Relaxed structures from a DFT study of Mo(N(CH3)2)3N adsorbed on Mo/N-terminated β-Mo2N(001)

They can include metastable forms and reference structures, such as a clean host or a free molecule. Learned potentials proposed many of the starting structures, and made any amorphous part.

A slab (C6H18Mo109N58), relaxed in rev-vdW-DF2 with the first 108 atoms held:
191
Lattice="12.7318 0 0 0 12.7318 0 0 0 30" pbc="T T F"
Mo 2.132 0 6
Mo 6.376 0 6
Mo 10.62 0 6
Mo 2.132 4.244 6
Mo 6.376 4.244 6
Mo 10.62 4.244 6
Mo 2.132 8.488 6
Mo 6.376 8.488 6
Mo 10.62 8.488 6
N 0.01 0 6.094
N 4.254 0 6.094
N 8.498 0 6.094
N 0.01 4.244 6.094
N 4.254 4.244 6.094
N 8.498 4.244 6.094
N 0.01 8.488 6.094
N 4.254 8.488 6.094
N 8.498 8.488 6.094
Mo 0.01 2.122 6.189
Mo 4.254 2.122 6.189
Mo 8.498 2.122 6.189
Mo 0.01 6.366 6.189
Mo 4.254 6.366 6.189
Mo 8.498 6.366 6.189
Mo 0.01 10.61 6.189
Mo 4.254 10.61 6.189
Mo 8.498 10.61 6.189
Mo 2.132 2.122 7.997
Mo 6.376 2.122 7.997
Mo 10.62 2.122 7.997
Mo 2.132 6.366 7.997
Mo 6.376 6.366 7.997
Mo 10.62 6.366 7.997
Mo 2.132 10.61 7.997
Mo 6.376 10.61 7.997
Mo 10.62 10.61 7.997
N 2.132 0 8.091
N 6.376 0 8.091
N 10.62 0 8.091
N 2.132 4.244 8.091
N 6.376 4.244 8.091
N 10.62 4.244 8.091
N 2.132 8.488 8.091
N 6.376 8.488 8.091
N 10.62 8.488 8.091
Mo 0.01 0 8.185
Mo 4.254 0 8.185
Mo 8.498 0 8.185
Mo 0.01 4.244 8.185
Mo 4.254 4.244 8.185
Mo 8.498 4.244 8.185
Mo 0.01 8.488 8.185
Mo 4.254 8.488 8.185
Mo 8.498 8.488 8.185
Mo 0.01 2.122 9.993
Mo 4.254 2.122 9.993
Mo 8.498 2.122 9.993
Mo 0.01 6.366 9.993
Mo 4.254 6.366 9.993
Mo 8.498 6.366 9.993
Mo 0.01 10.61 9.993
Mo 4.254 10.61 9.993
Mo 8.498 10.61 9.993
N 2.132 2.122 10.088
N 6.376 2.122 10.088
N 10.62 2.122 10.088
N 2.132 6.366 10.088
N 6.376 6.366 10.088
N 10.62 6.366 10.088
N 2.132 10.61 10.088
N 6.376 10.61 10.088
N 10.62 10.61 10.088
Mo 2.132 0 10.182
Mo 6.376 0 10.182
Mo 10.62 0 10.182
Mo 2.132 4.244 10.182
Mo 6.376 4.244 10.182
Mo 10.62 4.244 10.182
Mo 2.132 8.488 10.182
Mo 6.376 8.488 10.182
Mo 10.62 8.488 10.182
Mo 0.01 0 11.99
Mo 4.254 0 11.99
Mo 8.498 0 11.99
Mo 0.01 4.244 11.99
Mo 4.254 4.244 11.99
Mo 8.498 4.244 11.99
Mo 0.01 8.488 11.99
Mo 4.254 8.488 11.99
Mo 8.498 8.488 11.99
N 0.01 2.122 12.084
N 4.254 2.122 12.084
N 8.498 2.122 12.084
N 0.01 6.366 12.084
N 4.254 6.366 12.084
N 8.498 6.366 12.084
N 0.01 10.61 12.084
N 4.254 10.61 12.084
N 8.498 10.61 12.084
Mo 2.132 2.122 12.178
Mo 6.376 2.122 12.178
Mo 10.62 2.122 12.178
Mo 2.132 6.366 12.178
Mo 6.376 6.366 12.178
Mo 10.62 6.366 12.178
Mo 2.132 10.61 12.178
Mo 6.376 10.61 12.178
Mo 10.62 10.61 12.178
N 0.011 0 14.049
N 0.011 4.243 14.032
N 8.503 4.249 14.05
N 0.011 8.489 14.032
N 8.503 8.483 14.05
N 4.252 0 14.06
Mo 6.377 0 14.143
N 8.501 0 14.058
Mo 10.619 0 14.15
Mo 2.106 4.25 14.129
N 4.255 4.246 14.056
Mo 10.645 4.237 14.108
Mo 2.106 8.482 14.129
N 4.255 8.486 14.056
Mo 10.645 8.495 14.108
Mo 2.135 0 14.158
Mo 6.378 4.254 14.155
Mo 0.026 6.366 14.246
Mo 4.29 6.366 14.249
Mo 6.378 8.478 14.155
Mo 0.011 2.119 14.261
Mo 4.24 2.123 14.259
Mo 8.515 2.122 14.26
Mo 8.456 6.366 14.253
Mo 0.011 10.613 14.261
Mo 4.24 10.609 14.259
Mo 8.515 10.61 14.26
Mo 0.012 0 16.036
Mo 2.145 2.119 15.967
Mo 6.374 2.114 15.959
Mo 10.622 2.123 15.96
Mo 8.452 4.223 16.043
Mo 2.058 6.366 16.038
Mo 6.366 6.366 15.969
Mo 8.452 8.509 16.043
Mo 2.145 10.613 15.967
Mo 6.374 10.618 15.959
Mo 10.622 10.609 15.96
Mo 4.256 0 16.057
Mo 8.499 0 16.055
Mo 4.287 4.245 16.052
Mo 10.65 6.366 16.076
Mo 4.287 8.486 16.052
N 2.176 4.224 16.24
N 10.59 4.203 16.205
Mo 0.036 4.299 16.156
Mo 0.037 8.433 16.155
N 2.176 8.508 16.24
N 10.59 8.529 16.204
N 2.133 0 16.324
N 6.378 0 16.304
N 10.623 0 16.317
N 6.373 4.244 16.345
N 6.373 8.488 16.345
N 10.958 6.367 18.095
Mo 12.693 6.367 18.238
N 0 4.132 18.3
N 0 8.602 18.299
H 11.515 2.415 18.644
H 1.284 2.461 18.63
H 10.634 3.99 18.589
H 2.104 4.056 18.619
H 2.103 8.678 18.619
H 10.634 8.743 18.588
H 1.283 10.273 18.628
H 11.513 10.318 18.64
C 1.189 3.535 18.921
C 11.556 3.498 18.912
C 1.188 9.2 18.92
C 11.555 9.236 18.91
H 2.795 6.365 19.276
H 1.108 3.571 20.022
H 11.615 3.559 20.015
N 0.831 6.368 20.042
H 1.107 9.165 20.021
H 11.614 9.178 20.014
C 2.264 6.367 20.244
H 2.596 5.474 20.814
H 2.598 7.26 20.811
H 11.734 6.372 21.079
C 0.083 6.371 21.28
H 0.319 5.481 21.899
H 0.322 7.262 21.897

A slab (C6H18Mo109N58), relaxed in rev-vdW-DF2 with the first 108 atoms held:
191
Lattice="12.7318 0 0 0 12.7318 0 0 0 30" pbc="T T F"
Mo 2.132 0 6
Mo 6.376 0 6
Mo 10.62 0 6
Mo 2.132 4.244 6
Mo 6.376 4.244 6
Mo 10.62 4.244 6
Mo 2.132 8.488 6
Mo 6.376 8.488 6
Mo 10.62 8.488 6
N 0.01 0 6.094
N 4.254 0 6.094
N 8.498 0 6.094
N 0.01 4.244 6.094
N 4.254 4.244 6.094
N 8.498 4.244 6.094
N 0.01 8.488 6.094
N 4.254 8.488 6.094
N 8.498 8.488 6.094
Mo 0.01 2.122 6.189
Mo 4.254 2.122 6.189
Mo 8.498 2.122 6.189
Mo 0.01 6.366 6.189
Mo 4.254 6.366 6.189
Mo 8.498 6.366 6.189
Mo 0.01 10.61 6.189
Mo 4.254 10.61 6.189
Mo 8.498 10.61 6.189
Mo 2.132 2.122 7.997
Mo 6.376 2.122 7.997
Mo 10.62 2.122 7.997
Mo 2.132 6.366 7.997
Mo 6.376 6.366 7.997
Mo 10.62 6.366 7.997
Mo 2.132 10.61 7.997
Mo 6.376 10.61 7.997
Mo 10.62 10.61 7.997
N 2.132 0 8.091
N 6.376 0 8.091
N 10.62 0 8.091
N 2.132 4.244 8.091
N 6.376 4.244 8.091
N 10.62 4.244 8.091
N 2.132 8.488 8.091
N 6.376 8.488 8.091
N 10.62 8.488 8.091
Mo 0.01 0 8.185
Mo 4.254 0 8.185
Mo 8.498 0 8.185
Mo 0.01 4.244 8.185
Mo 4.254 4.244 8.185
Mo 8.498 4.244 8.185
Mo 0.01 8.488 8.185
Mo 4.254 8.488 8.185
Mo 8.498 8.488 8.185
Mo 0.01 2.122 9.993
Mo 4.254 2.122 9.993
Mo 8.498 2.122 9.993
Mo 0.01 6.366 9.993
Mo 4.254 6.366 9.993
Mo 8.498 6.366 9.993
Mo 0.01 10.61 9.993
Mo 4.254 10.61 9.993
Mo 8.498 10.61 9.993
N 2.132 2.122 10.088
N 6.376 2.122 10.088
N 10.62 2.122 10.088
N 2.132 6.366 10.088
N 6.376 6.366 10.088
N 10.62 6.366 10.088
N 2.132 10.61 10.088
N 6.376 10.61 10.088
N 10.62 10.61 10.088
Mo 2.132 0 10.182
Mo 6.376 0 10.182
Mo 10.62 0 10.182
Mo 2.132 4.244 10.182
Mo 6.376 4.244 10.182
Mo 10.62 4.244 10.182
Mo 2.132 8.488 10.182
Mo 6.376 8.488 10.182
Mo 10.62 8.488 10.182
Mo 0.01 0 11.99
Mo 4.254 0 11.99
Mo 8.498 0 11.99
Mo 0.01 4.244 11.99
Mo 4.254 4.244 11.99
Mo 8.498 4.244 11.99
Mo 0.01 8.488 11.99
Mo 4.254 8.488 11.99
Mo 8.498 8.488 11.99
N 0.01 2.122 12.084
N 4.254 2.122 12.084
N 8.498 2.122 12.084
N 0.01 6.366 12.084
N 4.254 6.366 12.084
N 8.498 6.366 12.084
N 0.01 10.61 12.084
N 4.254 10.61 12.084
N 8.498 10.61 12.084
Mo 2.132 2.122 12.178
Mo 6.376 2.122 12.178
Mo 10.62 2.122 12.178
Mo 2.132 6.366 12.178
Mo 6.376 6.366 12.178
Mo 10.62 6.366 12.178
Mo 2.132 10.61 12.178
Mo 6.376 10.61 12.178
Mo 10.62 10.61 12.178
N 0.01 8.485 14.018
N 0.01 12.722 14.05
N 4.255 0.002 14.056
N 8.497 0.002 14.056
N 0.01 4.232 14.052
Mo 2.114 4.22 14.131
N 8.5 4.25 14.052
Mo 10.637 4.22 14.131
N 4.252 4.25 14.052
Mo 2.11 8.481 14.12
N 4.252 8.483 14.052
N 8.5 8.482 14.052
Mo 10.642 8.481 14.12
Mo 2.131 12.726 14.14
Mo 6.376 12.73 14.144
Mo 10.621 12.726 14.14
Mo 6.376 4.254 14.155
Mo 6.376 8.471 14.16
Mo 0.01 2.122 14.253
Mo 4.233 2.124 14.258
Mo 8.519 2.124 14.258
Mo 0.01 6.388 14.251
Mo 4.295 6.364 14.256
Mo 8.457 6.364 14.256
Mo 0.01 10.595 14.266
Mo 4.236 10.609 14.259
Mo 8.516 10.609 14.259
Mo 0.01 0.008 16.042
Mo 2.136 2.11 15.975
Mo 6.376 2.108 15.963
Mo 10.616 2.11 15.975
Mo 4.28 4.221 16.05
Mo 8.472 4.221 16.05
Mo 6.376 6.358 15.965
Mo 4.294 8.51 16.048
Mo 8.457 8.51 16.048
Mo 2.156 10.615 15.963
Mo 6.376 10.621 15.961
Mo 10.596 10.615 15.963
Mo 4.243 0.001 16.053
Mo 8.509 0.001 16.053
Mo 0.01 4.368 16.078
Mo 2.128 6.355 16.097
Mo 10.624 6.355 16.096
N 2.149 4.188 16.245
N 10.603 4.188 16.244
Mo 0.01 8.449 16.157
N 2.173 8.521 16.221
N 10.578 8.521 16.221
N 6.376 -0.001 16.3
N 6.376 4.238 16.336
N 6.376 8.487 16.345
N 2.126 12.724 16.312
N 10.626 12.724 16.312
N 0.009 8.081 18.136
Mo 0.009 6.331 18.222
N 2.231 6.351 18.273
N 10.519 6.352 18.272
H 2.364 4.247 18.583
H 10.387 4.247 18.583
H 3.94 5.113 18.599
H 8.81 5.112 18.596
H 3.925 7.6 18.628
H 8.825 7.602 18.624
H 2.33 8.449 18.596
H 10.421 8.449 18.596
C 2.861 5.174 18.885
C 9.889 5.174 18.884
C 2.843 7.533 18.899
C 9.906 7.533 18.898
H 0.014 3.448 19.205
H 2.824 5.25 19.987
H 9.924 5.251 19.986
N 0.008 5.406 19.992
H 2.793 7.451 20.002
H 9.954 7.451 20
C 0.01 3.969 20.177
H 0.901 3.633 20.747
H 11.847 3.63 20.74
H -0.001 7.215 21.068
C 0.001 6.131 21.247
H 0.89 5.882 21.863
H 11.84 5.878 21.856

A slab (C6H18Mo109N58), relaxed in rev-vdW-DF2 with the first 108 atoms held:
191
Lattice="12.7318 0 0 0 12.7318 0 0 0 30" pbc="T T F"
Mo 2.132 0 6
Mo 6.376 0 6
Mo 10.62 0 6
Mo 2.132 4.244 6
Mo 6.376 4.244 6
Mo 10.62 4.244 6
Mo 2.132 8.488 6
Mo 6.376 8.488 6
Mo 10.62 8.488 6
N 0.01 0 6.094
N 4.254 0 6.094
N 8.498 0 6.094
N 0.01 4.244 6.094
N 4.254 4.244 6.094
N 8.498 4.244 6.094
N 0.01 8.488 6.094
N 4.254 8.488 6.094
N 8.498 8.488 6.094
Mo 0.01 2.122 6.189
Mo 4.254 2.122 6.189
Mo 8.498 2.122 6.189
Mo 0.01 6.366 6.189
Mo 4.254 6.366 6.189
Mo 8.498 6.366 6.189
Mo 0.01 10.61 6.189
Mo 4.254 10.61 6.189
Mo 8.498 10.61 6.189
Mo 2.132 2.122 7.997
Mo 6.376 2.122 7.997
Mo 10.62 2.122 7.997
Mo 2.132 6.366 7.997
Mo 6.376 6.366 7.997
Mo 10.62 6.366 7.997
Mo 2.132 10.61 7.997
Mo 6.376 10.61 7.997
Mo 10.62 10.61 7.997
N 2.132 0 8.091
N 6.376 0 8.091
N 10.62 0 8.091
N 2.132 4.244 8.091
N 6.376 4.244 8.091
N 10.62 4.244 8.091
N 2.132 8.488 8.091
N 6.376 8.488 8.091
N 10.62 8.488 8.091
Mo 0.01 0 8.185
Mo 4.254 0 8.185
Mo 8.498 0 8.185
Mo 0.01 4.244 8.185
Mo 4.254 4.244 8.185
Mo 8.498 4.244 8.185
Mo 0.01 8.488 8.185
Mo 4.254 8.488 8.185
Mo 8.498 8.488 8.185
Mo 0.01 2.122 9.993
Mo 4.254 2.122 9.993
Mo 8.498 2.122 9.993
Mo 0.01 6.366 9.993
Mo 4.254 6.366 9.993
Mo 8.498 6.366 9.993
Mo 0.01 10.61 9.993
Mo 4.254 10.61 9.993
Mo 8.498 10.61 9.993
N 2.132 2.122 10.088
N 6.376 2.122 10.088
N 10.62 2.122 10.088
N 2.132 6.366 10.088
N 6.376 6.366 10.088
N 10.62 6.366 10.088
N 2.132 10.61 10.088
N 6.376 10.61 10.088
N 10.62 10.61 10.088
Mo 2.132 0 10.182
Mo 6.376 0 10.182
Mo 10.62 0 10.182
Mo 2.132 4.244 10.182
Mo 6.376 4.244 10.182
Mo 10.62 4.244 10.182
Mo 2.132 8.488 10.182
Mo 6.376 8.488 10.182
Mo 10.62 8.488 10.182
Mo 0.01 0 11.99
Mo 4.254 0 11.99
Mo 8.498 0 11.99
Mo 0.01 4.244 11.99
Mo 4.254 4.244 11.99
Mo 8.498 4.244 11.99
Mo 0.01 8.488 11.99
Mo 4.254 8.488 11.99
Mo 8.498 8.488 11.99
N 0.01 2.122 12.084
N 4.254 2.122 12.084
N 8.498 2.122 12.084
N 0.01 6.366 12.084
N 4.254 6.366 12.084
N 8.498 6.366 12.084
N 0.01 10.61 12.084
N 4.254 10.61 12.084
N 8.498 10.61 12.084
Mo 2.132 2.122 12.178
Mo 6.376 2.122 12.178
Mo 10.62 2.122 12.178
Mo 2.132 6.366 12.178
Mo 6.376 6.366 12.178
Mo 10.62 6.366 12.178
Mo 2.132 10.61 12.178
Mo 6.376 10.61 12.178
Mo 10.62 10.61 12.178
N 4.255 4.245 14.049
N 0.012 8.498 14.05
N 4.258 8.48 14.049
N 4.248 12.725 14.036
N 8.487 12.729 14.049
N 0.009 0.001 14.055
Mo 2.153 0 14.125
Mo 6.347 0.002 14.138
N 0.012 4.245 14.056
Mo 2.131 4.218 14.146
Mo 6.376 4.244 14.144
N 8.498 4.248 14.057
Mo 10.619 4.24 14.142
Mo 2.144 8.499 14.089
N 8.498 8.499 14.055
Mo 6.343 8.492 14.152
Mo 10.623 8.5 14.158
Mo 8.541 10.616 14.248
Mo 12.697 10.608 14.249
Mo 10.621 12.715 14.151
Mo 0.037 2.121 14.259
Mo 4.255 2.134 14.258
Mo 8.491 2.127 14.253
Mo 0.019 6.366 14.253
Mo 4.257 6.383 14.267
Mo 8.475 6.372 14.254
Mo 4.231 10.622 14.254
Mo 8.571 0.04 16.042
Mo 2.115 2.115 15.97
Mo 6.406 2.141 15.961
Mo 10.634 2.131 15.961
Mo 4.244 4.266 16.036
Mo 2.11 6.332 15.952
Mo 10.625 6.35 15.96
Mo 6.392 6.361 15.976
Mo 8.518 8.462 16.045
Mo 12.662 8.468 16.048
Mo 10.636 10.605 15.969
Mo 12.717 0.008 16.05
Mo 0.013 4.259 16.053
Mo 8.487 4.254 16.054
Mo 4.238 8.633 16.129
Mo 2.236 10.567 16.081
Mo 6.44 10.615 16.082
N 2.105 -0.001 16.232
Mo 4.255 0.018 16.151
N 6.451 0.061 16.234
N 2.029 8.368 16.163
N 2.132 4.213 16.321
N 10.616 4.242 16.298
N 6.365 4.252 16.317
N 6.386 8.443 16.256
N 10.645 12.73 16.344
N 10.583 8.484 16.351
N 3.434 9.848 17.627
N 4.169 0.352 18.327
N 6.643 10.52 18.298
Mo 4.608 11 18.329
H 6.115 1.241 18.4
H 7.393 12.514 18.479
H 2.47 1.609 18.607
H 4.738 2.37 18.564
H 6.224 8.456 18.655
H 7.958 8.895 18.724
H 8.592 11.213 18.742
H 2.127 12.588 18.696
C 5.11 1.362 18.835
C 7.54 11.516 18.913
C 2.865 0.626 18.955
C 6.928 9.235 18.968
H 5.205 1.326 19.936
H 3.267 9.04 20.04
H 7.377 11.579 20.006
H 2.968 0.673 20.054
H 6.865 9.363 20.064
N 4.389 10.813 20.324
C 3.68 9.651 20.851
H 5.495 12.464 21.05
C 4.894 11.622 21.414
H 4.354 9.018 21.463
H 2.848 9.969 21.51
H 4.068 12.028 22.034
H 5.533 11.022 22.094

A slab (C6H18Mo109N58), relaxed in rev-vdW-DF2 with the first 108 atoms held:
191
Lattice="12.7318 0 0 0 12.7318 0 0 0 30" pbc="T T F"
Mo 2.132 0 6
Mo 6.376 0 6
Mo 10.62 0 6
Mo 2.132 4.244 6
Mo 6.376 4.244 6
Mo 10.62 4.244 6
Mo 2.132 8.488 6
Mo 6.376 8.488 6
Mo 10.62 8.488 6
N 0.01 0 6.094
N 4.254 0 6.094
N 8.498 0 6.094
N 0.01 4.244 6.094
N 4.254 4.244 6.094
N 8.498 4.244 6.094
N 0.01 8.488 6.094
N 4.254 8.488 6.094
N 8.498 8.488 6.094
Mo 0.01 2.122 6.189
Mo 4.254 2.122 6.189
Mo 8.498 2.122 6.189
Mo 0.01 6.366 6.189
Mo 4.254 6.366 6.189
Mo 8.498 6.366 6.189
Mo 0.01 10.61 6.189
Mo 4.254 10.61 6.189
Mo 8.498 10.61 6.189
Mo 2.132 2.122 7.997
Mo 6.376 2.122 7.997
Mo 10.62 2.122 7.997
Mo 2.132 6.366 7.997
Mo 6.376 6.366 7.997
Mo 10.62 6.366 7.997
Mo 2.132 10.61 7.997
Mo 6.376 10.61 7.997
Mo 10.62 10.61 7.997
N 2.132 0 8.091
N 6.376 0 8.091
N 10.62 0 8.091
N 2.132 4.244 8.091
N 6.376 4.244 8.091
N 10.62 4.244 8.091
N 2.132 8.488 8.091
N 6.376 8.488 8.091
N 10.62 8.488 8.091
Mo 0.01 0 8.185
Mo 4.254 0 8.185
Mo 8.498 0 8.185
Mo 0.01 4.244 8.185
Mo 4.254 4.244 8.185
Mo 8.498 4.244 8.185
Mo 0.01 8.488 8.185
Mo 4.254 8.488 8.185
Mo 8.498 8.488 8.185
Mo 0.01 2.122 9.993
Mo 4.254 2.122 9.993
Mo 8.498 2.122 9.993
Mo 0.01 6.366 9.993
Mo 4.254 6.366 9.993
Mo 8.498 6.366 9.993
Mo 0.01 10.61 9.993
Mo 4.254 10.61 9.993
Mo 8.498 10.61 9.993
N 2.132 2.122 10.088
N 6.376 2.122 10.088
N 10.62 2.122 10.088
N 2.132 6.366 10.088
N 6.376 6.366 10.088
N 10.62 6.366 10.088
N 2.132 10.61 10.088
N 6.376 10.61 10.088
N 10.62 10.61 10.088
Mo 2.132 0 10.182
Mo 6.376 0 10.182
Mo 10.62 0 10.182
Mo 2.132 4.244 10.182
Mo 6.376 4.244 10.182
Mo 10.62 4.244 10.182
Mo 2.132 8.488 10.182
Mo 6.376 8.488 10.182
Mo 10.62 8.488 10.182
Mo 0.01 0 11.99
Mo 4.254 0 11.99
Mo 8.498 0 11.99
Mo 0.01 4.244 11.99
Mo 4.254 4.244 11.99
Mo 8.498 4.244 11.99
Mo 0.01 8.488 11.99
Mo 4.254 8.488 11.99
Mo 8.498 8.488 11.99
N 0.01 2.122 12.084
N 4.254 2.122 12.084
N 8.498 2.122 12.084
N 0.01 6.366 12.084
N 4.254 6.366 12.084
N 8.498 6.366 12.084
N 0.01 10.61 12.084
N 4.254 10.61 12.084
N 8.498 10.61 12.084
Mo 2.132 2.122 12.178
Mo 6.376 2.122 12.178
Mo 10.62 2.122 12.178
Mo 2.132 6.366 12.178
Mo 6.376 6.366 12.178
Mo 10.62 6.366 12.178
Mo 2.132 10.61 12.178
Mo 6.376 10.61 12.178
Mo 10.62 10.61 12.178
N 0.011 -0.001 14.032
N 8.503 0.005 14.05
N 0.011 4.245 14.032
N 8.504 4.239 14.05
N 0.011 8.488 14.049
Mo 2.106 0.006 14.128
N 4.255 0.002 14.056
Mo 2.106 4.238 14.128
N 4.256 4.242 14.056
Mo 10.645 4.251 14.109
N 4.252 8.488 14.06
Mo 6.377 8.488 14.143
N 8.501 8.488 14.058
Mo 10.619 8.488 14.149
Mo 10.645 12.725 14.109
Mo 6.378 0.01 14.155
Mo 0.025 2.122 14.246
Mo 4.291 2.122 14.249
Mo 6.378 4.234 14.155
Mo 2.134 8.488 14.158
Mo 8.456 2.122 14.253
Mo 0.012 6.369 14.261
Mo 4.24 6.365 14.259
Mo 8.515 6.366 14.26
Mo 0.011 10.607 14.261
Mo 4.24 10.611 14.259
Mo 8.516 10.61 14.259
Mo 2.059 2.122 16.037
Mo 6.367 2.122 15.969
Mo 8.453 4.264 16.044
Mo 2.145 6.369 15.967
Mo 6.373 6.374 15.959
Mo 10.622 6.365 15.96
Mo 0.012 8.488 16.037
Mo 2.144 10.607 15.967
Mo 6.374 10.602 15.959
Mo 10.621 10.611 15.96
Mo 8.452 12.711 16.044
Mo 4.288 0.002 16.052
Mo 10.65 2.122 16.076
Mo 4.288 4.243 16.052
Mo 4.256 8.487 16.057
Mo 8.499 8.488 16.055
Mo 0.037 0.055 16.155
Mo 0.037 4.189 16.155
N 2.177 4.263 16.239
N 10.59 4.285 16.206
N 2.177 12.713 16.238
N 10.59 12.691 16.206
N 6.373 0 16.345
N 6.373 4.244 16.345
N 2.133 8.488 16.324
N 6.378 8.488 16.304
N 10.623 8.488 16.316
N 10.96 2.121 18.096
Mo 12.694 2.122 18.239
N 0.004 4.356 18.3
N 0.005 12.619 18.299
H 2.108 4.428 18.616
H 10.638 4.501 18.595
H 1.292 6.025 18.625
H 11.52 6.075 18.639
H 1.293 10.95 18.622
H 11.522 10.9 18.642
H 2.108 12.547 18.614
H 10.639 12.474 18.594
C 1.194 4.952 18.919
C 11.562 4.993 18.913
C 1.195 12.023 18.916
C 11.563 11.982 18.913
H 2.791 2.123 19.291
N 0.824 2.122 20.048
H 1.115 4.919 20.02
H 11.624 4.939 20.016
H 11.626 12.04 20.017
H 1.116 12.055 20.018
C 2.255 2.123 20.256
H 2.586 1.231 20.827
H 2.585 3.016 20.826
H 11.721 2.118 21.075
C 0.069 2.12 21.281
H 0.305 1.23 21.901
H 0.301 3.011 21.902
